Relaxed surfaces of Ba2RuO3 (Immm)

Miller indices refer to the conventional cell with roughly a = 3.9 Å, b = 4.0 Å, c = 13.5 Å. A slab's termination, or an adsorbate's site, needn't be the most stable one. Unless it was free, the lattice is the bulk crystal's, which may come from another functional.

A (001) slab (8 Ba, 12 O and 4 Ru atoms), relaxed in RPBE:
24
Lattice="5.6698 0 0 0.2756 5.6634 0 0 0 26.881" pbc="T T F"
O 0 0 7.937
O 2.973 2.832 7.937
Ba 2.835 0 8.031
Ba 0.138 2.832 8.031
Ru 0 0 10.014
O 4.321 1.416 10.011
Ru 2.973 2.832 10.014
O 1.624 4.248 10.011
Ba 2.835 0 12.02
Ba 0.138 2.832 12.02
O 0 0 12.131
O 2.973 2.832 12.131
O 2.835 0 14.75
O 0.138 2.832 14.75
Ba 0 0 14.861
Ba 2.973 2.832 14.861
Ru 2.835 0 16.867
O 1.486 1.416 16.87
Ru 0.138 2.832 16.867
O 4.459 4.248 16.87
Ba 0 0 18.85
Ba 2.973 2.832 18.85
O 2.835 0 18.944
O 0.138 2.832 18.944

A (001) slab with N added as an adsorbate (8 Ba, 1 N, 12 O and 4 Ru atoms, net moment 0.3 μB), relaxed in RPBE with the first 16 atoms held:
25
Lattice="5.6698 0 0 0.2756 5.6634 0 0 0 26.881" pbc="T T F"
O 0 0 6.687
O 2.973 2.832 6.687
Ba 2.835 0 6.781
Ba 0.138 2.832 6.781
Ru 0 0 8.764
O 4.321 1.416 8.761
Ru 2.973 2.832 8.764
O 1.624 4.248 8.761
Ba 2.835 0 10.77
Ba 0.138 2.832 10.77
O 0 0 10.881
O 2.973 2.832 10.881
O 2.835 0 13.5
O 0.138 2.832 13.5
Ba 0 0 13.611
Ba 2.973 2.832 13.611
Ru 2.821 0.012 15.548
O 1.474 1.429 15.55
Ru 5.805 2.835 15.61
O 4.447 4.256 15.644
O 2.681 0.158 17.586
O 0.161 2.808 17.605
Ba 2.991 2.88 17.778
Ba 5.894 5.644 17.779
N 3.417 5.338 18.819

A (001) slab with N added as an adsorbate (8 Ba, 1 N, 12 O and 4 Ru atoms, net moment 0.3 μB), relaxed in RPBE with the first 16 atoms held:
25
Lattice="5.6698 0 0 0.2756 5.6634 0 0 0 26.881" pbc="T T F"
O 0 0 6.687
O 2.973 2.832 6.687
Ba 2.835 0 6.781
Ba 0.138 2.832 6.781
Ru 0 0 8.764
O 4.321 1.416 8.761
Ru 2.973 2.832 8.764
O 1.624 4.248 8.761
Ba 2.835 0 10.77
Ba 0.138 2.832 10.77
O 0 0 10.881
O 2.973 2.832 10.881
O 2.835 0 13.5
O 0.138 2.832 13.5
Ba 0 0 13.611
Ba 2.973 2.832 13.611
Ru 2.835 0 15.525
O 1.473 1.429 15.582
Ru 0.138 2.832 15.615
O 4.473 4.235 15.582
O 2.835 0 17.512
O 0.138 2.832 17.661
Ba 0 0 17.838
Ba 2.973 2.832 17.837
N 2.835 0 18.905

A (110) slab (16 Ba, 24 O and 8 Ru atoms), relaxed in r2SCAN:
48
Lattice="7.3295 0 0 -3.0883 10.3129 0 0 0 26.9414" pbc="T T F"
O 3.892 9.413 8.265
Ba 5.608 1.008 9.24
Ru 1.167 2.884 9.248
O 3.017 2.186 9.311
O -0.649 3.694 9.327
Ba 4.125 4.617 9.307
Ba 0.31 6.211 9.334
Ru 3.298 7.995 9.301
Ba -1.135 9.838 9.261
O 5.142 7.236 9.438
O 1.467 8.752 9.425
O 2.705 6.57 10.594
O 0.544 1.329 10.674
O 4.17 4.539 11.949
O 5.431 0.98 12.029
Ru 2.205 5.345 11.998
O 0.242 6.162 11.971
Ru 0.055 0.159 12.091
Ba 2.955 2.01 12.074
Ba -0.667 3.49 12.08
Ba 1.419 8.707 12.146
O -1.064 9.683 12.051
Ba 5.084 7.19 12.15
O 1.715 4.137 13.419
O 3.79 9.255 13.532
Ba 4.085 4.685 14.804
Ba 0.421 6.202 14.8
Ba 5.638 1.069 14.876
O 3.162 2.099 14.921
Ru 1.208 2.92 14.859
O -0.762 3.709 14.9
Ba -1.158 9.902 14.871
O -2.067 7.23 14.979
Ru 3.299 8.047 14.952
O 1.334 8.853 15.001
O 0.718 1.749 16.275
O 2.8 6.822 16.356
O 4.038 4.64 17.525
O 0.362 6.156 17.512
O 5.576 0.893 17.639
Ru 2.206 5.397 17.649
Ba -2.135 7.181 17.617
Ba 1.38 8.775 17.643
O -1.176 9.698 17.623
Ru 0.096 0.195 17.702
Ba 2.985 2.071 17.71
Ba -0.69 3.553 17.689
O 1.612 3.978 18.685

A (112) slab (24 Ba, 36 O and 12 Ru atoms, net moment 4 μB), relaxed in r2SCAN:
72
Lattice="7.3295 0 0 0.1614 11.1483 0 0 0 31.2598" pbc="T T F"
O 6.169 9.335 8.032
Ru 0.352 8.353 8.285
Ba 6.663 0.676 8.513
Ba 6.455 5.523 8.596
O 6.151 3.136 8.979
O 1.589 7.214 9.085
O 1.616 1.627 9.311
Ba 4.026 8.699 9.441
Ba 3.793 3.074 9.73
O 4.066 5.961 9.768
O 3.981 0.309 9.865
Ru 2.154 5.906 10.375
Ru 2.121 0.24 10.454
O 0.264 5.809 11.087
O 0.233 0.217 11.175
Ba 0.265 3.059 11.213
Ba 0.373 8.613 11.361
O 2.787 9.953 11.738
O 2.669 4.481 11.798
O 5.119 3.06 12.245
O 5.211 8.63 12.177
Ba 5.041 0.276 12.293
Ba 5.063 5.86 12.266
Ru 3.308 8.63 13.029
Ru 3.198 3.093 13.056
Ba 1.365 0.31 13.842
Ba 1.421 5.864 13.833
O 1.251 3.101 13.876
O 1.377 8.664 13.883
O 3.735 1.714 14.332
O 3.822 7.286 14.338
O 6.202 0.339 14.834
O 6.275 5.932 14.832
Ba 6.12 3.147 14.853
Ba 6.201 8.71 14.89
Ru 4.241 0.363 15.63
Ru 4.322 5.937 15.63
O 2.281 0.387 16.425
Ba 2.442 3.164 16.37
O 2.369 5.942 16.428
Ba 2.523 8.728 16.406
O 4.822 4.588 16.921
O 4.909 10.161 16.928
Ba 7.117 0.416 17.418
O 7.267 3.21 17.377
Ba 7.223 6.011 17.427
O 7.393 8.773 17.384
Ru 5.336 3.245 18.231
Ru 5.446 8.781 18.204
Ba 3.442 0.45 18.967
Ba 3.58 6.015 18.994
O 3.525 8.814 19.014
O 3.433 3.245 19.083
O 5.857 1.922 19.522
O 5.975 7.393 19.462
Ba 0.941 3.261 19.899
Ba 1.049 8.815 20.047
O 0.92 0.509 20.085
O 1.05 6.066 20.172
Ru 6.362 0.486 20.806
Ru 6.49 5.969 20.884
O 4.501 0.417 21.395
O 4.578 5.913 21.492
Ba 4.851 8.8 21.53
Ba 4.618 3.175 21.819
O 7.028 10.247 21.949
O 7.055 4.66 22.174
O 2.493 8.738 22.281
Ba 1.819 0.05 22.747
Ba 2.189 6.351 22.664
Ru 0.962 3.521 22.975
O 2.475 2.539 23.228

A (211) slab (24 Ba, 36 O and 12 Ru atoms), relaxed in r2SCAN:
72
Lattice="7.3295 0 0 -0.887 16.6266 0 0 0 25.6547" pbc="T T F"
Ba 3.929 5.324 8.021
Ba -0.179 13.637 8.021
O 6.479 4.174 8.22
O 2.371 12.488 8.22
Ru 0.916 3.544 8.527
Ru 4.137 11.858 8.527
O 2.849 3.085 8.624
O 2.847 7.786 8.605
O 6.07 11.398 8.624
O 6.068 16.099 8.606
Ba 5.53 1.706 9.066
Ba 1.422 10.019 9.065
Ba 1.904 0.418 9.664
Ba 5.126 8.731 9.664
O 0.299 7.85 10.077
O 3.52 16.163 10.077
O 0.578 2.699 10.242
Ru 2.222 7 10.208
O 3.799 11.012 10.242
Ru 5.443 15.314 10.208
O 4.203 6.135 10.389
O 0.094 14.449 10.389
Ba 6.695 5.3 10.789
Ba 2.587 13.614 10.789
Ba 2.963 3.776 11.41
Ba 6.184 12.089 11.41
O 5.434 2.812 11.641
O 1.325 11.125 11.641
Ru 0.037 2.051 11.983
O 1.723 6.209 11.951
Ru 3.258 10.364 11.983
O 4.944 14.522 11.951
O 2.01 1.291 12.21
O 5.231 9.604 12.21
Ba 4.51 0.345 12.611
Ba 0.402 8.658 12.611
Ba 4.081 7.213 13.044
Ba -0.027 15.526 13.044
O 6.582 6.267 13.445
O 2.473 14.58 13.445
O 6.869 1.349 13.704
Ru 1.225 5.506 13.671
O 2.76 9.662 13.704
Ru 4.446 13.82 13.671
O 3.158 4.745 14.013
O 6.379 13.059 14.013
Ba 5.629 3.782 14.245
Ba 1.52 12.095 14.245
Ba 1.896 2.257 14.866
Ba 5.117 10.57 14.866
O 4.389 1.422 15.266
O 0.281 9.736 15.266
Ru 6.37 0.557 15.446
O 0.684 4.859 15.413
Ru 2.261 8.87 15.446
O 3.905 13.172 15.413
O 4.184 8.021 15.578
O 0.076 16.334 15.578
Ba 6.687 7.14 15.991
Ba 2.579 15.453 15.991
Ba 3.062 5.852 16.589
Ba 6.283 14.165 16.589
O 5.743 4.472 17.031
O 1.637 8.085 17.049
O 1.634 12.786 17.031
O 4.858 16.398 17.049
Ru 0.346 4.013 17.128
Ru 3.567 12.327 17.128
O 2.112 3.383 17.434
O 5.334 11.696 17.435
Ba 4.662 2.233 17.634
Ba 0.554 10.547 17.634

A (011) slab (12 Ba, 18 O and 6 Ru atoms), relaxed in r2SCAN:
36
Lattice="7.3295 0 0 -2.0399 7.459 0 0 0 26.2135" pbc="T T F"
Ba 0.852 2.238 8.087
Ba -0.168 5.967 8.087
O 3.174 2.873 8.881
O 2.154 6.603 8.881
Ru 5.125 3.407 9.139
Ru 4.105 7.136 9.139
O 5.708 1.562 9.185
O 4.688 5.291 9.185
O 0.916 0.251 9.633
O -0.104 3.981 9.633
Ba 3.38 0.925 10.62
Ba 2.36 4.655 10.62
Ba -0.324 1.917 11.731
Ba -1.344 5.646 11.731
O 2.127 2.587 12.616
O 1.108 6.317 12.616
O 4.618 1.264 13.107
Ru 4.108 3.129 13.107
O 3.598 4.993 13.107
Ru 3.088 6.858 13.107
O 6.089 3.67 13.598
O 5.069 7.4 13.598
Ba 2.231 0.611 14.483
Ba 1.211 4.341 14.483
Ba 5.857 1.603 15.594
Ba 4.837 5.332 15.594
O 0.991 2.276 16.581
O -0.029 6.006 16.581
O 3.528 0.966 17.029
O 2.508 4.695 17.029
Ru 3.091 2.851 17.074
Ru 2.071 6.58 17.074
O 5.042 3.384 17.332
O 4.022 7.113 17.332
Ba 1.055 0.29 18.126
Ba 0.035 4.019 18.126

A (114) slab (24 Ba, 36 O and 12 Ru atoms, net moment 4 μB), relaxed in r2SCAN:
72
Lattice="9.1442 0 0 3.1409 10.6995 0 0 0 28.7116" pbc="T T F"
O 3.158 8.947 8.4
Ru 10.585 8.385 8.529
Ba 6.873 9.69 8.745
Ba 5.336 4.422 8.818
Ba 8.964 0.803 8.948
O 4.404 1.729 8.934
O 6.129 7.148 8.906
O 8.892 7.702 9.028
Ba 10.496 5.303 9.147
O 6.977 2.549 9.169
O 10.002 2.988 9.642
Ru 5.882 1.274 10.042
Ru 7.596 6.656 10.032
Ba 4.268 7.752 10.644
O 3.507 4.981 10.717
O 5.106 10.306 10.707
Ba 2.79 2.254 10.978
O 4.71 0.061 11.1
O 6.239 5.531 11.103
O 7.436 0.782 11.26
O 9.062 6.108 11.321
Ba 8.111 3.506 11.388
Ba 9.694 8.854 11.504
Ru 4.962 4.538 12.199
Ru 6.554 9.806 12.156
Ba 0.321 0.223 12.996
O 0.918 2.915 13.101
Ba 1.862 5.538 13.079
O 2.576 8.234 13.1
O 5.277 8.816 13.195
O 3.689 3.514 13.291
Ba 7.149 6.722 13.421
Ba 5.594 1.374 13.49
O 6.424 4.071 13.622
O 8.047 9.38 13.605
Ru 2.476 2.4 14.356
Ru 4.047 7.749 14.356
O 7.673 0.728 15.089
O 9.191 6.119 15.106
Ba 8.503 3.426 15.222
Ba 10.089 8.777 15.29
O 1.264 1.285 15.42
O 2.816 6.683 15.516
O 4.034 1.884 15.611
O 5.518 7.264 15.612
Ba 6.232 9.961 15.633
Ba 4.632 4.576 15.716
Ru 9.134 0.261 16.513
Ru 10.684 5.692 16.555
Ba 7.544 6.644 17.207
Ba 5.986 1.293 17.323
O 8.176 9.39 17.391
O 6.661 4.017 17.451
O 9.386 4.738 17.612
O 10.998 9.968 17.608
Ba 2.162 2.545 17.734
O 2.988 5.193 18.004
O 4.587 10.518 17.995
Ba 3.826 7.747 18.067
Ru 8.215 3.525 18.67
Ru 9.641 8.843 18.68
O 4.094 1.811 19.069
O 7.12 2.25 19.542
Ba 6.742 10.195 19.564
O 8.346 7.797 19.684
O 9.693 3.07 19.778
Ba 5.133 3.996 19.764
O 11.109 8.35 19.805
Ba 8.761 0.377 19.893
Ba 10.364 5.809 19.967
Ru 6.652 7.114 20.182
O 4.935 6.551 20.311

A (121) slab (24 Ba, 36 O and 12 Ru atoms), relaxed in r2SCAN:
72
Lattice="7.3295 0 0 1.0484 16.2574 0 0 0 26.4014" pbc="T T F"
Ba 1.769 0.116 8.294
O 5.602 3.33 8.312
Ba 5.847 8.258 8.299
O 1.031 9.301 8.683
O 4.191 1.028 8.769
Ru 6.078 1.605 8.799
Ru 2.927 9.806 8.752
O 0.678 2.198 9.13
O 4.825 10.489 9.05
Ba 3.272 3.439 9.402
Ba 7.389 11.559 9.44
O 7.71 16.101 9.54
O 3.609 7.999 9.709
Ba 7.043 4.693 9.973
Ba 3.893 12.836 10.022
Ru 8.247 14.534 10.449
O 2.16 5.631 10.481
Ru 4.098 6.374 10.521
O 6.302 13.762 10.481
O 6.102 7.179 10.605
O 2.912 15.316 10.59
Ba 1.255 8.092 11.088
Ba 5.419 16.22 11.173
O 4.666 4.73 11.421
O 1.492 12.919 11.396
Ba 4.856 9.492 11.72
Ba 0.699 1.391 11.763
O 3.17 2.378 12.03
O 7.34 10.555 11.97
Ru 5.146 3.1 12.308
Ru 1.975 11.264 12.275
O 7.107 3.837 12.543
O 3.952 12.013 12.507
Ba 2.229 4.824 12.985
Ba 6.428 12.949 12.986
O 5.653 1.453 13.224
O 2.483 9.631 13.178
Ba 5.907 6.26 13.417
Ba 2.756 14.392 13.415
O 1.029 7.246 13.859
O 5.232 15.328 13.894
Ru 2.989 7.984 14.093
Ru 7.209 16.078 14.126
O 0.796 0.529 14.431
O 4.966 8.706 14.372
Ba 7.437 9.693 14.638
Ba 3.28 1.592 14.681
O 3.469 6.353 14.98
O 7.692 14.422 15.006
Ba 3.766 11.122 15.228
Ba 6.881 2.992 15.313
O 2.034 3.905 15.796
O 6.273 12.025 15.811
Ru 4.038 4.71 15.881
O 5.976 5.453 15.921
O 2.883 13.579 15.921
Ru 0.937 12.808 15.952
Ba 1.093 6.391 16.429
Ba 5.292 14.505 16.38
O 4.527 3.085 16.692
O 1.475 11.24 16.862
Ba 4.864 7.645 17
Ba 1.796 15.783 16.961
O 7.458 8.886 17.272
O 3.31 0.595 17.351
Ru 5.208 1.278 17.65
Ru 2.058 9.479 17.602
O 3.944 10.056 17.633
O 7.105 1.783 17.718
Ba 2.289 2.826 18.103
O 2.534 7.753 18.09
Ba 6.367 10.968 18.108

A (132) slab (20 Ba, 30 O and 10 Ru atoms), relaxed in r2SCAN with the first 23 atoms held:
60
Lattice="7.3295 0 0 3.169 11.5491 0 0 0 28.7437" pbc="T T F"
O 2.16 4.816 12.12
Ba 7.502 10.624 12.138
Ru 4.108 5.518 12.506
Ba 0.714 0.412 12.874
O 6.057 6.22 12.893
O 4.618 3.76 13.128
O 3.18 1.3 13.364
Ba 8.522 7.108 13.382
Ru 5.128 2.002 13.75
O 7.077 2.704 14.137
Ba 4.903 8.445 14.118
O 5.638 0.244 14.372
Ba 2.213 3.592 14.626
O 7.369 9.333 14.607
Ru 9.317 10.035 14.994
Ba 5.923 4.929 15.362
O 3.936 10.737 15.38
O 2.498 8.277 15.615
Ba 3.233 0.076 15.869
O 8.389 5.817 15.851
Ru 3.008 6.519 16.237
Ba 6.943 1.413 16.605
O 4.956 7.221 16.624
Ba 7.968 3.208 8.096
O 3.169 4.169 8.597
Ru 5.064 4.644 8.753
O 6.963 5.272 9.183
Ba 5.029 11.059 9.298
O 5.771 2.72 9.485
Ba 2.207 6.279 9.729
O 4.194 0.341 9.842
Ru 6.138 0.916 9.934
O 0.918 1.661 10.161
Ba 6.008 7.415 10.523
O 9.879 10.731 10.558
Ba 3.394 2.644 10.829
O 8.424 8.284 11.039
Ru 3.053 9.039 11.212
O 5.036 9.773 11.521
Ba 6.992 3.857 11.662
O 3.609 7.282 11.895
O 3.493 4.741 16.859
Ba 7.437 8.173 17.086
O 2.082 2.252 17.212
Ru 4.069 2.975 17.512
O 5.984 3.719 17.717
Ba 3.755 9.425 17.865
O 4.584 1.238 18.129
Ba 8.421 4.622 18.284
O 6.237 10.347 18.6
Ru 8.34 11.079 18.839
O 7.109 0.15 18.902
Ba 4.848 5.731 19.088
Ba 2.119 1.001 19.433
O 7.439 6.926 19.526
O 8.777 9.322 19.469
Ru 9.373 7.464 19.949
O 3.93 8.01 20.092
O 2.514 5.67 20.153
Ba 6.375 8.873 20.667

A (121) slab (24 Ba, 36 O and 12 Ru atoms), relaxed in r2SCAN with the first 28 atoms held:
72
Lattice="7.3295 0 0 1.0484 16.2574 0 0 0 26.1399" pbc="T T F"
Ba 2.213 4.825 11.172
Ba 6.402 12.954 11.172
O 5.638 1.478 11.434
O 2.498 9.606 11.434
Ba 5.923 6.259 11.695
Ba 2.783 14.387 11.695
O 1.059 7.211 12.043
O 5.248 15.34 12.043
Ru 3.008 7.964 12.317
Ru 7.197 16.093 12.317
O 0.767 0.588 12.592
O 4.956 8.717 12.592
Ba 3.233 1.541 12.939
Ba 7.421 9.669 12.939
O 3.518 6.322 13.201
O 7.707 14.451 13.201
Ba 6.943 2.974 13.462
Ba 3.803 11.103 13.462
O 2.079 3.927 13.81
O 6.268 12.056 13.81
Ru 4.028 4.68 14.084
Ru 0.887 12.808 14.084
O 5.976 5.432 14.359
O 2.835 13.561 14.359
Ba 1.112 6.385 14.706
Ba 5.301 14.514 14.706
O 4.538 3.037 14.968
O 1.397 11.166 14.968
O 6.615 0.055 8.309
Ba 6.949 4.919 8.293
O 3.474 8.184 8.309
Ba 3.808 13.048 8.293
O 2.057 5.883 8.759
Ru 3.945 6.451 8.797
O 6.246 14.012 8.759
Ru 8.134 14.58 8.797
O 5.881 7.045 9.098
O 2.741 15.174 9.098
Ba 4.281 0.164 9.363
Ba 1.14 8.292 9.363
O 4.534 4.695 9.569
O 1.393 12.824 9.569
Ba 0.7 1.411 9.985
Ba 4.888 9.54 9.985
O 3.142 2.347 10.459
Ru 5.069 3.118 10.489
O 7.331 10.476 10.459
Ru 1.929 11.247 10.489
O 7.063 3.904 10.609
O 3.923 12.033 10.609
Ba 4.758 7.822 15.299
Ba 1.618 15.95 15.299
O 3.07 0.615 15.834
O 7.259 8.744 15.834
Ru 5.058 1.4 15.919
O 7.042 2.165 15.941
Ru 1.917 9.529 15.919
O 3.902 10.294 15.941
Ba 2.141 3.101 16.375
Ba 6.33 11.23 16.375
O 2.441 7.925 16.76
O 6.63 16.054 16.76
Ba 5.927 4.347 16.935
Ba 2.786 12.476 16.935
O 1.135 5.465 17.301
O 5.324 13.594 17.301
Ru 3.063 6.164 17.611
Ru 7.251 14.293 17.611
O 4.934 6.595 17.764
O 1.793 14.724 17.764
Ba 7.484 7.634 18.134
Ba 4.343 15.762 18.134

A (134) slab (20 Ba, 30 O and 10 Ru atoms), relaxed in r2SCAN with the first 19 atoms held:
60
Lattice="7.3295 0 0 -1.9592 12.1173 0 0 0 27.9412" pbc="T T F"
Ru 3.169 9.1 12.193
O 2.16 0.204 12.641
Ba 1.273 6.277 12.676
O 2.659 10.868 12.785
Ba 6.004 3.341 12.894
O 5.117 9.415 12.929
Ru 4.108 0.519 13.378
O 1.14 3.74 13.827
Ba 0.253 9.813 13.862
O 3.598 2.287 13.971
O 6.057 0.834 14.115
Ba 4.984 6.877 14.08
Ru 3.088 4.055 14.563
Ba 1.193 1.232 15.047
O 0.12 7.276 15.012
O 2.578 5.823 15.156
O 5.037 4.37 15.3
Ba 3.964 10.413 15.265
Ru 2.068 7.591 15.749
Ba 0.996 1.169 8.278
O 4.598 8.83 8.312
Ru 4.552 10.635 8.679
O 5.815 0.28 9.069
O 3.23 1.537 9.256
Ba 2.552 7.667 9.329
Ba -0.316 4.721 9.464
O -1.045 11.03 9.547
Ru 5.173 1.975 9.657
O -0.068 2.408 10.3
O 4.673 3.733 10.32
O 2.133 5.291 10.306
Ba 1.451 11.315 10.402
Ba -1.335 8.451 10.642
Ru 4.171 5.498 10.922
O 1.222 8.73 11.382
Ba 2.367 2.778 11.468
O 6.161 5.815 11.592
O 3.715 7.248 11.631
Ba 5.016 11.995 11.751
Ba 0.197 4.7 16.22
O 1.538 9.366 16.341
O -0.904 10.866 16.297
Ba 4.855 1.801 16.477
O 3.971 7.957 16.505
Ru 1.105 11.157 16.984
Ba -0.869 8.25 17.28
O 2.559 0.794 17.569
O -0.026 2.159 17.612
O 3.121 11.396 17.598
Ba 3.804 5.417 17.696
Ru 2.051 2.571 18.25
Ba -1.766 11.95 18.446
O 6.376 5.682 18.467
O 3.981 2.972 18.658
O 1.394 4.278 18.798
Ba 2.616 8.99 18.878
Ru 0.879 6.169 19.24
O 0.382 7.99 19.423
O 2.662 6.611 19.65
Ba 6.249 3.476 19.657

A (123) slab (28 Ba, 42 O and 14 Ru atoms, net moment 2 μB), relaxed in r2SCAN:
84
Lattice="10.7654 0 0 -2.064 11.7968 0 0 0 27.4049" pbc="T T F"
O 7.321 10.592 8.152
O 2.745 2.365 8.312
O 3.008 5.041 8.328
Ba 0.807 3.877 8.728
Ba 7.413 3.382 8.752
Ru 4.119 3.573 8.769
Ba 1.044 9.254 8.777
Ru 8.631 9.49 8.8
Ba 5.065 9.745 8.981
O -1.214 7.905 9.435
O 5.225 2.046 9.475
O 5.547 4.825 9.578
O 9.2 5.021 9.673
O -0.862 10.663 9.739
O 2.838 10.875 9.706
Ru 6.245 0.645 10.31
Ru -0.222 6.52 10.283
Ba 9.698 0.404 10.384
Ba 2.868 0.852 10.356
Ba 3.273 6.355 10.448
Ba 7.221 6.711 10.546
O 7.604 2.106 11.001
O 1.166 8.018 11.005
O 0.581 2.324 11.148
O 0.864 5.164 11.173
O 4.98 8.234 11.182
O 5.245 11.082 11.219
Ba 5.324 3.479 11.947
Ru 1.902 3.728 11.972
Ru 6.315 9.632 12.027
Ba 9.291 3.886 12.141
Ba -1.072 9.344 12.053
Ba 2.916 9.799 12.205
O 2.932 2.314 12.783
O 3.257 5.164 12.802
O 7.65 11.091 12.798
O 7.023 5.36 12.867
O 7.336 8.204 12.872
O 0.699 11.314 13.005
Ba 7.434 0.618 13.63
Ba 0.974 6.54 13.604
Ru 4.021 0.873 13.702
Ru 8.372 6.771 13.702
Ba 0.608 1.127 13.775
Ba 5.004 7.002 13.801
O 5.279 2.228 14.4
O 9.408 5.338 14.533
O -1.044 8.182 14.538
O 9.094 2.451 14.607
O 2.721 8.378 14.603
O 3.046 11.228 14.622
Ba 3.062 3.743 15.2
Ba 7.453 9.656 15.264
Ru -0.337 3.91 15.378
Ba 7.05 4.198 15.352
Ru 4.076 9.814 15.433
Ba 0.655 10.063 15.458
O 0.733 2.46 16.186
O 0.998 5.308 16.223
O 5.114 8.378 16.232
O 5.397 11.218 16.257
O 4.813 5.524 16.4
O -1.625 11.436 16.404
Ba 9.523 6.831 16.859
Ba 5.174 0.894 17.049
Ba 9.11 1.341 17.021
Ba 2.705 7.187 16.957
Ru 1.798 1.1 17.095
Ru 6.2 7.022 17.122
O 3.14 2.667 17.699
O 6.84 2.879 17.666
O 7.544 8.521 17.732
O 0.431 8.717 17.827
O 0.754 11.496 17.93
O 7.193 5.637 17.97
Ba 0.913 3.797 18.424
Ru 8.113 4.052 18.605
Ba 4.934 4.288 18.628
Ru 1.859 9.969 18.636
Ba 5.171 9.665 18.677
Ba -1.434 10.16 18.653
O 2.97 8.501 19.077
O 3.233 11.177 19.093
O 9.422 2.95 19.253

A (012) slab (24 Ba, 36 O and 12 Ru atoms, net moment 1.1 μB), relaxed in r2SCAN:
72
Lattice="7.733 0 0 0.0011 15.7585 0 0 0 26.5865" pbc="T T F"
O 3.866 10.232 8.241
O 7.732 10.233 8.239
Ba 1.932 14.698 8.487
Ba 5.799 14.698 8.487
Ru 3.866 11.964 8.928
Ru 7.732 11.964 8.928
O 1.932 12.028 8.998
O 5.799 12.028 8.999
Ba 1.932 9.169 9.45
Ba 5.799 9.169 9.451
O 3.866 13.796 9.894
O 7.733 13.796 9.894
O 1.938 0.822 9.995
O 5.805 0.822 9.995
Ba 3.861 5.327 10.145
Ba 7.727 5.326 10.146
Ru 1.933 2.691 10.731
Ru 5.799 2.69 10.732
O 0.001 2.733 10.787
O 3.867 2.734 10.786
O 3.864 7.724 11.185
O 7.731 7.724 11.184
Ba 0.003 0.096 11.643
Ba 3.869 0.097 11.642
O 1.93 4.679 11.674
O 5.796 4.679 11.674
Ba 1.932 12.395 11.722
Ba 5.798 12.395 11.722
O 1.931 9.625 12.185
Ru 3.864 9.612 12.195
O 5.798 9.624 12.185
Ru 7.731 9.612 12.195
Ba 1.931 6.974 13.039
Ba 5.798 6.973 13.039
O 3.864 11.457 13.281
O 7.731 11.457 13.28
O 1.935 14.631 13.306
O 5.801 14.631 13.306
Ba 0 3.356 13.547
Ba 3.866 3.356 13.547
O 0 0.705 14.402
Ru 1.933 0.717 14.392
O 3.867 0.705 14.401
Ru 5.8 0.718 14.391
O 0.001 5.65 14.913
O 3.869 5.651 14.913
Ba 1.928 10.233 14.944
Ba 5.795 10.233 14.944
Ba 3.867 13.693 14.865
Ba 7.733 13.693 14.865
O 1.934 2.606 15.402
O 5.8 2.606 15.401
O 1.93 7.596 15.799
O 5.797 7.596 15.8
Ru 3.865 7.639 15.854
Ru 7.731 7.639 15.855
Ba 1.937 5.003 16.441
Ba 5.803 5.002 16.441
O 3.859 9.507 16.591
O 7.726 9.507 16.592
O 1.933 12.292 16.692
O 5.799 12.292 16.692
Ba -0.001 1.16 17.136
Ba 3.866 1.16 17.136
O 3.867 14.06 17.587
O 7.733 14.059 17.588
Ru 1.933 14.124 17.658
Ru 5.8 14.124 17.658
Ba 3.866 11.39 18.099
Ba 7.733 11.39 18.099
O 1.933 0.096 18.348
O 5.799 0.097 18.345

A (010) slab (24 Ba, 36 O and 12 Ru atoms), relaxed in r2SCAN:
72
Lattice="7.733 0 0 0 13.5573 0 0 0 25.8413" pbc="T T F"
Ba 3.866 4.494 7.95
Ba 7.732 4.494 7.95
Ba 3.866 9.064 7.95
Ba 7.732 9.064 7.95
Ru 0 0 8.044
Ru 3.866 0 8.044
O 1.933 0 8.092
O 5.799 0 8.092
O -0.001 1.971 8.277
O 3.866 1.971 8.277
O -0.001 11.586 8.277
O 3.866 11.586 8.277
O 1.932 4.642 9.613
O 5.799 4.642 9.613
Ru 1.932 6.779 9.553
O 3.866 6.779 9.587
Ru 5.799 6.779 9.553
O 7.732 6.779 9.587
O 1.932 8.915 9.613
O 5.799 8.915 9.613
Ba 1.933 1.9 10.082
Ba 5.799 1.9 10.082
Ba 1.933 11.657 10.082
Ba 5.799 11.657 10.082
Ba -0.001 4.805 11.831
Ba 3.866 4.805 11.831
Ba -0.001 8.752 11.831
Ba 3.866 8.752 11.831
Ru -0.001 0 12.128
O 1.933 0 12.121
Ru 3.866 0 12.128
O 5.799 0 12.121
O -0.001 2.12 12.118
O 3.866 2.12 12.118
O -0.001 11.437 12.118
O 3.866 11.437 12.118
O 1.933 4.659 13.723
O 5.799 4.659 13.723
O -0.001 6.779 13.721
Ru 1.932 6.779 13.713
O 3.866 6.779 13.721
Ru 5.799 6.779 13.713
O 1.933 8.899 13.723
O 5.799 8.899 13.723
Ba 1.933 1.974 14.01
Ba 5.799 1.974 14.01
Ba 1.933 11.584 14.01
Ba 5.799 11.584 14.01
Ba 3.866 4.879 15.759
Ba 7.732 4.879 15.759
Ba 3.866 8.679 15.759
Ba 7.732 8.679 15.759
O 0 2.137 16.229
O 3.866 2.137 16.229
O 0 11.421 16.229
O 3.866 11.421 16.229
Ru -0.001 0 16.288
O 1.933 0 16.255
Ru 3.866 0 16.288
O 5.799 0 16.255
O 1.932 4.807 17.564
O 5.799 4.807 17.564
O 1.932 8.75 17.564
O 5.799 8.75 17.564
O -0.001 6.779 17.75
O 3.866 6.779 17.75
Ru 1.932 6.779 17.797
Ru 5.799 6.779 17.797
Ba 1.933 2.285 17.892
Ba 5.799 2.285 17.892
Ba 1.933 11.272 17.892
Ba 5.799 11.272 17.892
